Relaxed structures from a DFT study of Hg on Zr's site in ZrO2 (P21/c)

They can include metastable forms and reference structures, such as a clean host or a free molecule. Learned potentials proposed many of the starting structures, and made any amorphous part.

A periodic cell (HgO96Zr47, charge +1, net moment 1 μB), relaxed in HSE06:
144
Lattice="-4.2917 -10.4497 -5.2508 4.2917 -10.4497 5.2508 -11.1685 5.2249 5.2802" pbc="T T T"
Zr -3.386 -10.235 -3.726
O -4.956 -9.117 -2.747
O -4.489 -11.808 -2.51
O -4.511 -6.58 -2.492
O -2.598 -14.753 -1.845
O -7.78 -9.562 -1.824
O -2.622 -9.546 -1.847
O -2.637 -4.33 -1.823
Zr -6.084 -10.683 -1.561
Zr -6.058 -5.435 -1.514
Zr -3.764 -13.269 -1.1
Zr -8.958 -8.065 -1.074
Zr -3.82 -8.066 -1.107
O -2.121 -17.369 -0.772
O -7.265 -12.19 -0.797
O -2.127 -6.959 -0.772
O -12.407 -6.93 -0.777
O -7.255 -6.937 -0.756
O -2.128 -12.097 -0.717
O -0.232 -19.627 -0.12
O -5.354 -14.368 -0.134
O -0.237 -14.385 -0.116
O -10.513 -9.181 -0.091
O -5.415 -9.19 -0.129
O -0.239 -9.182 -0.124
O -10.532 -3.954 -0.129
O -5.391 -3.965 -0.113
O -0.217 -3.958 -0.123
O -4.954 -11.721 0.087
O -10.08 -6.489 0.13
O -4.921 -6.502 0.149
O -4.83 -1.376 0.248
O -3.04 -13.946 0.806
O -3.073 -8.805 0.796
O -8.176 -8.74 0.823
O -13.351 -3.525 0.803
O -8.189 -3.493 0.766
O -3.039 -3.505 0.813
Zr -1.35 -18.067 1.111
Zr -6.521 -12.868 1.1
Zr -1.279 -12.853 1.116
Zr -11.641 -7.61 1.116
Zr -6.5 -7.583 1.107
Zr -1.408 -7.616 1.148
Zr -11.658 -2.388 1.13
Zr -6.465 -2.353 1.121
Zr -1.336 -2.398 1.074
Zr -4.334 -10.299 1.383
Zr 0.9 -15.455 1.544
Zr -4.238 -15.448 1.526
Zr 0.903 -10.257 1.519
Zr -9.401 -10.23 1.549
Zr -9.407 -4.976 1.513
Zr -4.242 -4.978 1.524
Zr 0.925 -5.02 1.507
Zr -4.246 0.181 1.527
O -7.668 -11.339 1.842
O -7.709 -6.098 1.83
O -2.492 -6.019 1.8
O -2.511 -0.887 1.823
O -2.558 -16.585 1.852
O -2.617 -11.333 1.878
O -12.858 -6.151 1.878
O -7.709 -0.912 1.898
O -0.693 -14.374 2.511
O -5.819 -14.341 2.493
O -10.954 -9.103 2.533
O -0.603 -9.085 2.487
O -10.979 -3.874 2.514
O -5.802 -3.854 2.526
O -0.644 -3.893 2.504
O -5.818 1.339 2.531
O -0.072 -11.895 2.614
O -5.614 -9.151 2.581
O -5.34 -11.788 2.739
O -10.505 -6.559 2.748
O -5.361 -17.035 2.766
O -10.507 -11.785 2.786
O -0.199 -6.563 2.77
O -5.433 -6.539 2.766
O -10.527 -1.331 2.785
O -5.373 -1.32 2.804
O -3.012 -8.125 3.345
O -8.624 -14.788 3.42
O -3.487 -14.771 3.417
O -8.609 -9.546 3.429
O 1.689 -9.547 3.416
O -8.65 -4.287 3.407
O -8.609 0.949 3.39
O -3.495 -4.376 3.474
Zr -6.915 -15.903 3.729
Zr -6.943 -10.706 3.749
Hg -1.901 -10.482 3.672
Zr -12.064 -5.432 3.745
Zr -6.979 -5.395 3.73
Zr -1.691 -5.337 3.673
Zr -12.069 -10.672 3.765
Zr -12.108 -0.222 3.771
Zr -6.939 -0.226 3.766
Zr 0.439 -13.235 4.147
Zr -9.84 -13.294 4.179
Zr -4.671 -13.281 4.152
Zr 0.496 -8.075 4.158
Zr -9.828 -8.045 4.159
Zr -4.892 -7.966 4.225
Zr -9.862 -2.817 4.199
Zr -4.695 -2.834 4.171
Zr -9.831 2.395 4.17
O -2.944 -7.069 4.323
O 2.206 -12.176 4.447
O -8.129 -12.172 4.477
O -3.017 -12.077 4.531
O -8.105 -6.944 4.469
O -8.155 -1.679 4.518
O -6.31 -9.187 5.156
O -1.07 -9.178 5.189
O -6.254 -3.959 5.156
O -10.924 -6.491 5.341
O -10.949 -11.716 5.409
O -5.807 -11.717 5.39
O -5.8 -6.491 5.402
O -0.729 -6.475 5.379
O -10.975 -1.28 5.424
O -5.796 -1.28 5.411
O -10.931 3.956 5.395
O -3.897 -8.806 5.922
O -9.042 1.688 6.042
O -9.087 -8.725 6.071
O 1.232 -8.732 6.052
O -9.058 -3.521 6.055
O -3.925 -3.506 6.068
Zr -2.173 -7.685 6.413
Zr -7.401 -7.623 6.407
Zr -7.368 -2.395 6.384
Zr -5.108 -10.24 6.804
Zr -5.119 -5.001 6.812
O -3.4 -6.16 7.021
O -8.567 -11.356 7.123
O -8.519 -6.093 7.098
O -8.554 -0.909 7.139
O -6.678 -9.107 7.782
O -6.667 -3.876 7.79
O -6.213 -6.565 8.022
Zr -7.783 -5.443 9.01

A periodic cell (HgO96Zr47, charge +2), relaxed in HSE06:
144
Lattice="-4.2917 -10.4497 -5.2508 4.2917 -10.4497 5.2508 -11.1685 5.2249 5.2802" pbc="T T T"
Zr -3.402 -10.235 -3.734
O -4.969 -9.103 -2.699
O -4.512 -11.772 -2.455
O -4.489 -6.564 -2.499
O -7.763 -9.524 -1.85
O -2.604 -4.312 -1.853
O -2.632 -14.803 -1.82
O -2.623 -9.54 -1.84
Zr -6.06 -10.651 -1.507
Zr -6.068 -5.455 -1.524
Zr -3.832 -13.287 -1.094
Zr -8.961 -8.054 -1.082
Zr -3.827 -8.061 -1.088
O -2.099 -17.445 -0.812
O -2.134 -12.18 -0.796
O -12.421 -6.93 -0.758
O -2.121 -6.925 -0.776
O -7.268 -12.132 -0.747
O -7.292 -6.886 -0.715
O -5.395 -14.413 -0.108
O -0.243 -14.408 -0.13
O -10.516 -9.164 -0.101
O -5.383 -9.174 -0.092
O -0.265 -9.179 -0.142
O -0.22 -3.981 -0.112
O -10.523 -3.949 -0.106
O -5.358 -3.94 -0.134
O -0.157 -19.561 0
O -10.083 -6.484 0.15
O -4.935 -6.481 0.134
O -4.932 -11.721 0.155
O -3.011 -3.45 0.709
O -3.067 -13.969 0.798
O -8.175 -8.771 0.783
O -3.05 -8.728 0.804
O -13.274 -3.554 0.813
O -8.159 -3.569 0.786
Zr -1.318 -18.107 1.107
Zr -1.384 -12.852 1.1
Zr -6.479 -12.839 1.128
Zr -11.637 -7.617 1.119
Zr -6.487 -7.611 1.131
Zr -1.365 -7.582 1.103
Zr -11.628 -2.395 1.127
Zr -6.475 -2.394 1.089
Zr -1.275 -2.353 1.11
Zr 0.765 -10.193 1.379
Zr -4.244 -15.466 1.547
Zr 0.91 -15.476 1.54
Zr -9.385 -10.222 1.542
Zr -4.248 -10.223 1.54
Zr -4.208 -4.963 1.493
Zr 0.894 -5.008 1.533
Zr -4.227 0.217 1.524
Zr -9.387 -5.012 1.565
O -2.528 -11.341 1.846
O -2.531 -6.082 1.827
O -2.521 -0.892 1.823
O -2.549 -16.596 1.856
O -7.709 -11.366 1.892
O -12.831 -6.132 1.863
O -7.673 -0.926 1.865
O -7.753 -6.245 2.032
O -5.819 -14.337 2.524
O -0.654 -14.327 2.503
O -10.974 -9.153 2.534
O -5.795 -9.092 2.532
O -0.642 -9.09 2.494
O -10.929 -3.903 2.532
O -5.814 -3.891 2.512
O -0.654 -3.853 2.504
O -5.811 1.337 2.51
O -0.17 -11.783 2.693
O -5.34 -1.347 2.745
O -5.393 -17.013 2.764
O -10.526 -11.869 2.76
O -5.363 -11.792 2.771
O -10.518 -6.61 2.778
O -5.33 -6.531 2.751
O -0.225 -6.55 2.763
O -10.505 -1.349 2.779
O 1.572 -9.667 3.332
O -8.675 -14.769 3.391
O -3.468 -14.763 3.407
O -3.458 -9.545 3.426
O -8.596 -9.447 3.431
O -8.577 -4.268 3.421
O -3.467 -4.278 3.384
O -8.604 0.897 3.442
Zr -12.099 -10.711 3.743
Zr -6.931 -10.693 3.742
Zr -1.763 -10.674 3.73
Zr -12.122 -5.464 3.713
Zr -1.778 -5.42 3.735
Zr -6.843 -5.348 3.719
Zr -6.897 -0.204 3.748
Zr -6.937 -15.888 3.754
Zr -12.082 -0.238 3.768
Zr 0.465 -13.278 4.103
Zr -4.645 -8.042 4.14
Zr -9.839 -13.302 4.249
Zr -4.673 -13.297 4.166
Zr -9.947 -8.115 4.169
Zr 0.451 -8.021 4.185
Zr -9.824 -2.821 4.162
Zr -4.648 -2.794 4.168
O 2.306 -12.153 4.295
Zr -9.831 2.385 4.252
O -2.964 -12.155 4.479
O -8.14 -12.129 4.519
O -2.968 -6.914 4.473
O -8.123 -1.696 4.495
O -8.356 -6.647 4.756
O -6.258 -9.172 5.142
O -1.102 -9.177 5.131
O -6.215 -3.926 5.168
O -0.615 -11.72 5.346
O -10.952 -11.695 5.403
O -5.772 -11.715 5.395
O -11.013 -6.5 5.366
O -5.824 -6.529 5.355
O -0.627 -6.518 5.382
O -10.951 -1.282 5.407
O -5.79 -1.249 5.388
O -10.824 3.842 5.537
O -3.923 -8.737 6.044
O 1.244 -8.748 6.012
O -3.892 -3.533 6.044
O -9.05 -8.735 6.052
O -8.46 -6.101 6.089
O -9.116 -3.487 6.073
O -9.028 1.668 6.067
Zr -7.393 -2.363 6.348
Zr -7.249 -7.825 6.363
Zr -2.204 -7.632 6.372
Zr -5.047 -10.269 6.819
Zr -5.079 -5.004 6.773
O -8.548 -11.355 7.129
O -3.447 -6.156 7.109
O -8.568 -0.907 7.117
O -6.625 -9.136 7.802
O -6.806 -3.951 7.804
O -6.356 -6.58 8.012
Hg -7.88 -5.413 8.725

A periodic cell (HgO96Zr47, charge -4), relaxed in HSE06:
144
Lattice="-4.2917 -10.4497 -5.2508 4.2917 -10.4497 5.2508 -11.1685 5.2249 5.2802" pbc="T T T"
Zr -3.376 -10.226 -3.814
O -4.949 -9.128 -2.786
O -4.468 -11.766 -2.513
O -4.505 -6.579 -2.523
O -2.528 -9.428 -2.128
O -2.612 -14.762 -1.832
O -7.761 -9.546 -1.829
O -2.653 -4.322 -1.822
Zr -6.057 -10.681 -1.525
Zr -6.044 -5.472 -1.501
Zr -3.812 -8.129 -1.201
Zr -3.799 -13.26 -1.096
Zr -8.961 -8.081 -1.059
O -2.112 -17.39 -0.793
O -7.27 -12.143 -0.771
O -2.115 -12.142 -0.812
O -12.413 -6.97 -0.796
O -7.24 -6.976 -0.757
O -2.191 -6.942 -0.728
O -0.201 -19.638 -0.165
O -0.185 -9.214 -0.151
O -5.385 -14.359 -0.117
O -0.219 -14.417 -0.111
O -10.534 -9.197 -0.076
O -5.353 -9.141 -0.132
O -10.554 -3.982 -0.101
O -5.363 -4.024 -0.087
O -0.247 -3.978 -0.125
O -4.944 -11.693 0.104
O -4.895 -6.53 0.139
O -2.785 -9.246 0.248
O -10.094 -6.522 0.158
O -4.821 -1.382 0.288
O -13.32 -3.526 0.712
O -3.047 -13.981 0.797
O -8.186 -8.756 0.818
O -3.035 -3.495 0.806
O -8.26 -3.531 0.89
Zr -1.353 -18.07 1.071
Zr -6.46 -12.815 1.122
Zr -11.677 -7.638 1.125
Zr -6.454 -7.629 1.128
Zr -11.647 -2.378 1.121
Zr -6.48 -2.42 1.1
Zr -1.353 -2.391 1.088
Zr -1.347 -12.769 1.175
Zr -1.663 -7.789 1.211
Zr -4.227 -15.448 1.537
Zr -4.104 -10.151 1.522
Zr 0.841 -5.067 1.53
Zr -4.216 -4.993 1.524
Zr -4.271 0.203 1.514
Zr 0.89 -15.426 1.553
Zr -9.395 -10.23 1.575
Zr 0.855 -10.239 1.554
Zr -9.425 -5.021 1.567
O -2.541 -16.61 1.847
O -2.604 -11.416 1.798
O -12.856 -6.15 1.816
O -2.444 -5.975 1.818
O -7.665 -0.861 1.804
O -7.693 -11.349 1.861
O -7.712 -6.15 1.854
O -2.514 -0.901 1.856
O -3.417 -8.317 2.318
O -0.531 -8.98 2.449
O -5.803 -14.352 2.507
O -0.724 -14.365 2.531
O -5.827 -9.15 2.539
O -10.971 -9.098 2.54
O -10.97 -3.868 2.516
O -5.811 -3.88 2.521
O -0.647 -3.839 2.515
O -0.005 -11.894 2.619
O -5.829 1.323 2.58
O -5.4 -6.526 2.748
O -5.364 -17.055 2.793
O -10.525 -11.771 2.777
O -5.369 -11.84 2.773
O -10.554 -6.562 2.785
O -10.542 -1.33 2.787
O -5.372 -1.333 2.821
O -0.183 -6.486 2.859
O -8.627 -14.772 3.426
O 1.71 -9.552 3.415
O -8.635 -9.548 3.448
O -3.491 -4.313 3.443
O -3.534 -14.916 3.473
O -8.662 -4.35 3.464
O -8.652 0.858 3.452
Zr -6.924 -15.902 3.746
Zr -6.869 -10.65 3.74
Zr -6.946 -5.435 3.739
Zr -12.097 -10.667 3.765
Zr -12.117 -5.413 3.755
Zr -1.737 -5.405 3.758
Zr -12.132 -0.261 3.803
Zr -6.922 -0.227 3.758
Zr 0.394 -13.187 4.147
Zr 0.435 -8.101 4.149
Zr -4.59 -7.985 4.091
Zr -9.812 -13.265 4.15
Zr -4.651 -13.334 4.184
Hg -2.967 -10.306 4.22
Zr -9.854 -8.051 4.196
Zr -9.874 -2.828 4.213
Zr -4.681 -2.826 4.172
Zr -9.845 2.359 4.166
O 2.196 -12.165 4.444
O -2.861 -12.547 4.454
O -8.114 -12.131 4.483
O -8.121 -6.953 4.474
O -2.932 -6.887 4.524
O -8.12 -1.725 4.47
O -6.22 -9.162 5.142
O -6.239 -3.943 5.138
O -1.036 -9.063 5.294
O -10.94 -11.721 5.399
O -5.786 -11.728 5.41
O -10.959 -6.494 5.365
O -5.778 -6.467 5.355
O -0.62 -6.443 5.427
O -10.981 -1.297 5.422
O -5.797 -1.267 5.418
O -10.937 3.925 5.359
O 1.317 -8.805 6.02
O -9.051 -8.738 6.074
O -9.041 -3.513 6.066
O -3.908 -3.48 6.067
O -9.085 1.683 6.057
O -3.989 -8.547 6.208
Zr -7.326 -7.612 6.355
Zr -2.165 -7.614 6.412
Zr -7.377 -2.396 6.371
Zr -5.092 -10.186 6.776
Zr -5.085 -4.995 6.78
O -8.596 -11.387 7.148
O -8.489 -6.091 7.073
O -3.354 -6.04 7.1
O -8.564 -0.894 7.111
O -6.687 -9.106 7.778
O -6.645 -3.866 7.757
O -6.182 -6.575 7.998
Zr -7.787 -5.46 8.964

A periodic cell (HgO96Zr47, charge -1, net moment 1 μB), relaxed in HSE06:
144
Lattice="-4.2917 -10.4497 -5.2508 4.2917 -10.4497 5.2508 -11.1685 5.2249 5.2802" pbc="T T T"
Zr -3.383 -10.229 -3.72
O -4.944 -9.107 -2.739
O -4.478 -11.786 -2.487
O -4.491 -6.572 -2.492
O -2.601 -14.757 -1.83
O -7.772 -9.564 -1.825
O -2.616 -9.554 -1.83
O -2.622 -4.32 -1.832
Zr -6.065 -10.681 -1.522
Zr -6.063 -5.456 -1.512
Zr -3.806 -13.278 -1.084
Zr -8.972 -8.075 -1.097
Zr -3.81 -8.059 -1.092
O -2.095 -17.384 -0.789
O -7.261 -12.168 -0.775
O -2.1 -12.157 -0.768
O -7.259 -6.959 -0.786
O -12.41 -6.938 -0.769
O -2.105 -6.933 -0.807
O -0.218 -9.181 -0.157
O -0.218 -19.633 -0.121
O -5.373 -14.398 -0.114
O -0.226 -14.398 -0.114
O -10.542 -9.182 -0.105
O -5.389 -9.181 -0.117
O -10.558 -3.965 -0.1
O -5.373 -3.994 -0.107
O -0.217 -3.955 -0.121
O -4.938 -11.718 0.132
O -10.079 -6.502 0.134
O -4.929 -6.511 0.141
O -4.815 -1.389 0.265
O -3.038 -13.963 0.809
O -8.219 -8.737 0.804
O -3.046 -8.736 0.797
O -13.359 -3.502 0.825
O -8.233 -3.538 0.849
O -3.016 -3.543 0.792
Zr -1.338 -18.072 1.106
Zr -1.29 -12.862 1.108
Zr -6.495 -12.847 1.121
Zr -11.644 -7.617 1.12
Zr -6.517 -7.601 1.113
Zr -1.332 -7.584 1.094
Zr -11.642 -2.392 1.121
Zr -6.501 -2.384 1.097
Zr -1.336 -2.396 1.101
Zr -4.239 -15.456 1.537
Zr 0.912 -15.452 1.543
Zr -9.402 -10.231 1.549
Zr -4.316 -10.194 1.51
Zr 0.917 -10.215 1.517
Zr -9.419 -5.008 1.539
Zr -4.245 -4.997 1.533
Zr 0.905 -4.996 1.537
Zr -4.246 0.19 1.52
O -2.528 -16.58 1.836
O -2.584 -11.37 1.755
O -2.509 -0.9 1.849
O -7.699 -11.353 1.853
O -12.839 -6.122 1.862
O -7.701 -6.124 1.855
O -2.538 -6.124 1.853
O -7.695 -0.888 1.855
O -0.5 -8.945 2.414
O -5.815 -14.345 2.503
O -0.671 -14.345 2.518
O -10.965 -9.107 2.529
O -5.887 -9.095 2.495
O -10.97 -3.881 2.52
O -5.811 -3.885 2.521
O -0.65 -3.862 2.513
O -5.814 1.333 2.517
O -0.139 -11.818 2.682
O -5.361 -17.035 2.758
O -10.515 -11.791 2.784
O -5.376 -11.794 2.756
O -10.515 -6.576 2.768
O -5.369 -6.556 2.769
O -0.193 -6.49 2.774
O -10.515 -1.341 2.771
O -5.372 -1.334 2.805
O -8.632 -14.779 3.443
O -3.507 -14.839 3.441
O -8.643 -9.563 3.446
O 1.703 -9.556 3.42
O -3.661 -9.531 3.389
O -8.649 -4.339 3.448
O -3.48 -4.319 3.427
O -8.639 0.902 3.435
Hg -1.831 -10.554 3.644
Zr -6.915 -15.897 3.738
Zr -6.921 -10.674 3.746
Zr -6.934 -5.429 3.742
Zr -1.767 -5.44 3.743
Zr -12.083 -0.205 3.748
Zr -6.926 -0.222 3.748
Zr -12.072 -10.67 3.758
Zr -12.072 -5.446 3.755
Zr 0.496 -8.059 4.142
Zr -9.829 -13.284 4.181
Zr -4.653 -13.287 4.184
Zr 0.442 -13.248 4.176
Zr -9.822 -8.056 4.172
Zr -4.713 -8.012 4.189
Zr -9.831 -2.832 4.169
Zr -4.683 -2.832 4.164
Zr -9.826 2.392 4.177
O -2.975 -12.324 4.511
O -8.121 -12.167 4.481
O 2.2 -12.174 4.458
O -8.111 -6.948 4.475
O -2.967 -6.944 4.471
O -8.122 -1.71 4.484
O -6.244 -3.95 5.148
O -6.256 -9.173 5.151
O -1.039 -9.156 5.17
O -10.938 -11.715 5.409
O -5.795 -11.714 5.395
O -10.926 -6.492 5.38
O -5.799 -6.481 5.402
O -0.636 -6.489 5.387
O -10.939 -1.26 5.403
O -5.794 -1.269 5.412
O -10.934 3.955 5.41
O 1.269 -8.752 6.042
O -9.072 -8.725 6.073
O -3.92 -8.721 6.061
O -9.046 -3.508 6.051
O -3.914 -3.511 6.062
O -9.058 1.718 6.069
Zr -7.362 -7.614 6.383
Zr -2.19 -7.629 6.361
Zr -7.355 -2.389 6.378
Zr -5.103 -10.224 6.792
Zr -5.103 -5 6.805
O -8.546 -11.337 7.105
O -8.526 -6.107 7.104
O -3.397 -6.122 7.099
O -8.551 -0.894 7.12
O -6.677 -9.104 7.778
O -6.664 -3.876 7.78
O -6.21 -6.57 8.03
Zr -7.782 -5.452 9.01

A periodic cell (HgO96Zr47, charge +1, net moment 1 μB), relaxed in HSE06:
144
Lattice="-4.2917 -10.4497 -5.2508 4.2917 -10.4497 5.2508 -11.1685 5.2249 5.2802" pbc="T T T"
Zr -3.395 -10.231 -3.739
O -4.967 -9.109 -2.711
O -4.511 -11.779 -2.467
O -4.495 -6.572 -2.504
O -7.763 -9.524 -1.851
O -2.63 -14.79 -1.83
O -2.622 -9.543 -1.844
O -2.624 -4.35 -1.834
Zr -6.06 -10.657 -1.514
Zr -6.066 -5.453 -1.53
Zr -3.832 -13.286 -1.1
Zr -8.964 -8.056 -1.084
Zr -3.83 -8.064 -1.095
O -2.102 -17.434 -0.811
O -2.133 -12.174 -0.795
O -7.265 -12.137 -0.754
O -12.414 -6.939 -0.77
O -2.119 -6.942 -0.787
O -7.292 -6.887 -0.722
O -5.396 -14.407 -0.113
O -0.239 -14.4 -0.13
O -10.52 -9.169 -0.101
O -5.391 -9.177 -0.101
O -0.252 -9.177 -0.143
O -10.519 -3.951 -0.107
O -5.374 -3.952 -0.126
O -0.219 -3.979 -0.121
O -0.152 -19.544 -0.011
O -4.933 -11.721 0.149
O -4.934 -6.491 0.123
O -10.082 -6.489 0.153
O -3.063 -13.973 0.79
O -8.179 -8.765 0.782
O -3.062 -8.733 0.798
O -8.164 -3.567 0.788
O -13.28 -3.548 0.804
O -3.035 -3.485 0.754
Zr -1.318 -18.096 1.099
Zr -6.49 -12.84 1.127
Zr -1.378 -12.849 1.105
Zr -11.648 -7.616 1.115
Zr -6.49 -7.616 1.122
Zr -1.367 -7.588 1.096
Zr -11.631 -2.4 1.122
Zr -6.477 -2.397 1.092
Zr -1.3 -2.367 1.098
Zr 0.784 -10.177 1.406
Zr -4.247 -15.464 1.539
Zr 0.918 -15.468 1.538
Zr -4.251 -10.228 1.536
Zr -4.219 -4.983 1.501
Zr 0.903 -5.002 1.522
Zr -4.231 0.221 1.521
Zr -9.396 -10.214 1.551
Zr -9.392 -5.014 1.564
O -2.542 -11.353 1.846
O -2.534 -6.096 1.83
O -2.531 -0.897 1.831
O -2.551 -16.594 1.851
O -7.706 -11.35 1.886
O -12.831 -6.129 1.861
O -7.674 -0.923 1.858
O -7.754 -6.245 2.024
O -5.812 -14.335 2.519
O -0.658 -14.334 2.499
O -10.975 -9.126 2.537
O -5.799 -9.095 2.525
O -0.704 -9.096 2.468
O -10.934 -3.904 2.528
O -5.815 -3.895 2.511
O -0.658 -3.869 2.501
O -5.811 1.338 2.507
O -0.181 -11.79 2.705
O -5.334 -6.542 2.735
O -5.377 -17.017 2.764
O -10.51 -11.791 2.776
O -5.368 -11.793 2.77
O -10.516 -6.596 2.787
O -0.219 -6.559 2.755
O -10.5 -1.358 2.774
O -5.345 -1.35 2.752
O 1.515 -9.626 3.305
O -8.644 -14.779 3.411
O -3.468 -14.763 3.406
O -3.472 -9.56 3.428
O -8.593 -9.434 3.439
O -8.581 -4.273 3.419
O -3.477 -4.303 3.405
O -8.612 0.898 3.435
Zr -6.933 -15.893 3.747
Zr -12.098 -10.699 3.748
Zr -6.929 -10.685 3.741
Zr -1.763 -10.676 3.727
Zr -12.114 -5.46 3.723
Zr -6.841 -5.351 3.714
Zr -1.77 -5.427 3.733
Zr -6.903 -0.209 3.749
Zr -12.079 -0.241 3.764
Zr 0.468 -13.287 4.124
Zr -4.645 -8.045 4.136
Zr -9.831 -13.297 4.206
Zr -4.672 -13.298 4.163
Zr -9.941 -8.101 4.183
Zr 0.455 -8.042 4.16
Zr -9.812 -2.82 4.166
Zr -4.647 -2.805 4.172
Zr -9.843 2.4 4.209
O 2.245 -12.243 4.38
O -2.966 -12.161 4.478
O -8.131 -12.132 4.502
O -2.961 -6.931 4.46
O -8.113 -1.699 4.486
O -8.352 -6.64 4.769
O -6.253 -9.168 5.143
O -1.1 -9.18 5.125
O -6.217 -3.929 5.148
O -5.815 -6.519 5.315
O -10.952 -11.688 5.403
O -5.774 -11.714 5.392
O -0.625 -11.723 5.357
O -11.01 -6.497 5.379
O -0.636 -6.506 5.381
O -10.951 -1.279 5.401
O -5.783 -1.249 5.396
O -10.839 3.86 5.512
O 1.249 -8.754 6.006
O -3.927 -8.732 6.046
O -9.051 -8.719 6.074
O -8.447 -6.086 6.1
O -9.104 -3.473 6.075
O -3.901 -3.518 6.054
O -9.036 1.68 6.059
Zr -7.221 -7.792 6.379
Zr -2.206 -7.621 6.369
Zr -7.362 -2.366 6.37
Zr -5.054 -10.269 6.814
Zr -5.111 -5.009 6.787
O -8.545 -11.358 7.119
O -3.419 -6.135 7.095
O -8.559 -0.902 7.117
O -6.649 -9.169 7.797
O -6.678 -3.854 7.762
O -6.258 -6.633 7.928
Hg -7.85 -5.385 8.878

A periodic cell (HgO96Zr47), relaxed in HSE06:
144
Lattice="-4.2917 -10.4497 -5.2508 4.2917 -10.4497 5.2508 -11.1685 5.2249 5.2802" pbc="T T T"
Zr -3.384 -10.233 -3.73
O -4.949 -9.109 -2.75
O -4.485 -11.797 -2.518
O -4.507 -6.57 -2.493
O -2.602 -14.759 -1.849
O -7.778 -9.559 -1.832
O -2.627 -9.559 -1.841
O -2.646 -4.322 -1.825
Zr -6.08 -10.679 -1.561
Zr -6.062 -5.438 -1.515
Zr -3.765 -13.268 -1.11
Zr -8.958 -8.07 -1.07
Zr -3.816 -8.063 -1.105
O -2.111 -17.362 -0.778
O -7.27 -12.181 -0.798
O -2.106 -12.136 -0.773
O -7.248 -6.951 -0.755
O -2.121 -6.956 -0.792
O -12.403 -6.942 -0.79
O -0.219 -19.628 -0.124
O -5.365 -14.353 -0.14
O -0.234 -14.392 -0.117
O -10.515 -9.189 -0.09
O -5.409 -9.191 -0.135
O -0.241 -9.182 -0.146
O -10.557 -3.975 -0.116
O -5.389 -3.974 -0.113
O -0.221 -3.959 -0.126
O -4.953 -11.724 0.072
O -10.079 -6.507 0.129
O -4.921 -6.504 0.148
O -4.836 -1.364 0.251
O -3.051 -13.946 0.802
O -8.171 -8.752 0.821
O -3.075 -8.773 0.79
O -13.357 -3.508 0.812
O -8.219 -3.541 0.817
O -3.045 -3.497 0.812
Zr -1.343 -18.066 1.105
Zr -6.513 -12.867 1.099
Zr -1.319 -12.804 1.133
Zr -11.646 -7.616 1.113
Zr -6.487 -7.6 1.108
Zr -11.657 -2.388 1.129
Zr -6.5 -2.374 1.1
Zr -1.342 -2.391 1.07
Zr -1.393 -7.614 1.151
Zr -4.288 -10.323 1.38
Zr -4.238 -15.445 1.523
Zr 0.886 -15.442 1.543
Zr 0.885 -10.236 1.53
Zr -9.423 -5.003 1.525
Zr -4.241 -4.977 1.521
Zr 0.918 -5.021 1.509
Zr -4.244 0.197 1.518
Zr -9.401 -10.233 1.552
O -2.553 -16.586 1.845
O -7.67 -11.34 1.842
O -2.614 -11.311 1.793
O -7.712 -6.128 1.84
O -2.489 -6.013 1.802
O -2.511 -0.885 1.822
O -12.845 -6.132 1.851
O -7.712 -0.907 1.876
O -0.507 -8.987 2.439
O -5.829 -14.356 2.483
O -0.707 -14.351 2.512
O -10.954 -9.105 2.531
O -10.981 -3.875 2.515
O -5.811 -3.868 2.523
O -0.648 -3.873 2.502
O -5.823 1.33 2.539
O -0.078 -11.865 2.631
O -5.598 -9.159 2.59
O -5.343 -11.803 2.735
O -5.362 -17.049 2.764
O -10.505 -11.784 2.784
O -10.513 -6.572 2.754
O -5.424 -6.547 2.763
O -0.189 -6.505 2.781
O -10.53 -1.331 2.78
O -5.379 -1.326 2.801
O -8.629 -14.793 3.424
O -3.512 -14.824 3.431
O -8.608 -9.547 3.433
O 1.709 -9.545 3.426
O -2.993 -8.131 3.353
O -8.663 -4.317 3.426
O -8.616 0.938 3.393
O -3.501 -4.369 3.471
Zr -6.915 -15.904 3.724
Zr -6.93 -10.708 3.741
Zr -12.065 -5.435 3.744
Zr -6.977 -5.403 3.726
Zr -1.692 -5.325 3.677
Zr -12.067 -10.665 3.764
Hg -1.951 -10.485 3.788
Zr -12.116 -0.218 3.763
Zr -6.934 -0.23 3.757
Zr 0.423 -13.218 4.143
Zr 0.501 -8.064 4.141
Zr -9.837 -13.289 4.176
Zr -4.664 -13.3 4.175
Zr -9.837 -8.05 4.17
Zr -4.883 -7.973 4.222
Zr -9.863 -2.825 4.192
Zr -4.7 -2.829 4.164
Zr -9.834 2.394 4.166
O -2.936 -7.067 4.324
O 2.206 -12.176 4.442
O -8.119 -12.178 4.47
O -3.021 -12.241 4.518
O -8.107 -6.95 4.473
O -8.147 -1.691 4.499
O -6.305 -9.19 5.157
O -1.03 -9.092 5.221
O -6.253 -3.96 5.151
O -10.939 -11.715 5.405
O -5.802 -11.72 5.39
O -10.935 -6.485 5.351
O -5.798 -6.492 5.395
O -0.727 -6.443 5.381
O -10.968 -1.28 5.421
O -5.797 -1.281 5.409
O -10.93 3.956 5.39
O -3.892 -8.806 5.925
O 1.275 -8.748 6.042
O -9.053 -3.517 6.046
O -9.048 1.697 6.044
O -9.089 -8.719 6.076
O -3.928 -3.498 6.069
Zr -2.155 -7.682 6.412
Zr -7.405 -7.612 6.405
Zr -7.371 -2.397 6.377
Zr -5.115 -10.236 6.802
Zr -5.113 -4.999 6.806
O -3.398 -6.15 7.012
O -8.565 -11.34 7.109
O -8.515 -6.086 7.098
O -8.549 -0.901 7.124
O -6.68 -9.101 7.781
O -6.663 -3.871 7.784
O -6.205 -6.565 8.017
Zr -7.781 -5.441 9.005
